Relaxed crystal structures

Al4CO4 (Cmc21), relaxed in PBE:
{"group": "Cmc2_1", "cell": {"a": 5.787, "b": 8.629, "c": 9.175}, "sites": [["Al", "4a", 0, 0.0626, 0], ["Al", "4a", 0, 0.3981, 0.08], ["Al", "8b", 0.2292, 0.3366, 0.7901], ["C", "4a", 0, 0.1954, 0.1745], ["O", "4a", 0, 0.1962, 0.8448], ["O", "4a", 0, 0.4423, 0.7004], ["O", "8b", 0.2443, 0.065, 0.4661]]}

LiAlO2 (Pna21), relaxed in PBE:
{"group": "Pna2_1", "cell": {"a": 5.311, "b": 6.329, "c": 4.946}, "sites": [["Al", "4a", 0.0782, 0.1262, 0], ["Li", "4a", 0.4171, 0.1242, 0.4928], ["O", "4a", 0.3996, 0.1474, 0.9014], ["O", "4a", 0.0608, 0.1046, 0.3593]]}

BeCO3 (P3121), relaxed in PBE:
{"group": "P3_121", "cell": {"a": 4.376, "c": 8.167}, "sites": [["Be", "3a", 0.1344, 0, "1/3"], ["C", "3b", 0.4489, 0, "5/6"], ["O", "3b", 0.1429, 0, "5/6"], ["O", "6c", 0.1855, 0.679, 0.2731]]}

BeCO3 (P-6), relaxed in PBE:
{"group": "P-6", "cell": {"a": 4.536, "c": 5.719}, "sites": [["C", "1c", "1/3", "2/3", 0], ["Be", "1e", "2/3", "1/3", 0], ["O", "3j", 0.6006, 0.6361, 0]]}

BeCO3 (Pna21), relaxed in PBE:
{"group": "Pna2_1", "cell": {"a": 4.535, "b": 7.72, "c": 6.294}, "sites": [["Be", "4a", 0.8212, 0.1463, 0.044], ["C", "4a", 0.3332, 0.0274, 0.8887], ["O", "4a", 0.1827, 0.1545, 0.9854], ["O", "4a", 0.612, 0.0237, 0.9027], ["O", "4a", 0.1871, 0.9148, 0.7874]]}

BeCO3 (Ama2), relaxed in PBE:
{"group": "Ama2", "cell": {"a": 5.697, "b": 6.14, "c": 6.106}, "sites": [["Be", "4a", 0, 0, 0], ["C", "4b", 0.25, 0.2218, 0.2805], ["O", "4b", 0.25, 0.0619, 0.1329], ["O", "8c", 0.052, 0.2912, 0.345]]}

BeCO3 (Pma2), relaxed in PBE:
{"group": "Pma2", "cell": {"a": 11.247, "b": 4.336, "c": 4.336}, "sites": [["Be", "4d", 0.1234, 0.9024, 0], ["C", "2a", 0, 0, 0.501], ["C", "2c", 0.25, 0.4065, 0.0614], ["O", "2a", 0, 0, 0.1935], ["O", "4d", 0.0982, 0.947, 0.6346], ["O", "2c", 0.25, 0.0993, 0.0693], ["O", "4d", 0.1497, 0.5406, 0.0585]]}

BeCO3 (P4122), relaxed in PBE:
{"group": "P4_122", "cell": {"a": 4.339, "c": 11.14}, "sites": [["Be", "4c", 0.0944, 0.0944, 0.375], ["C", "4a", 0, 0.4084, 0], ["O", "4a", 0, 0.1012, 0], ["O", "8d", 0.044, 0.5422, 0.0998]]}
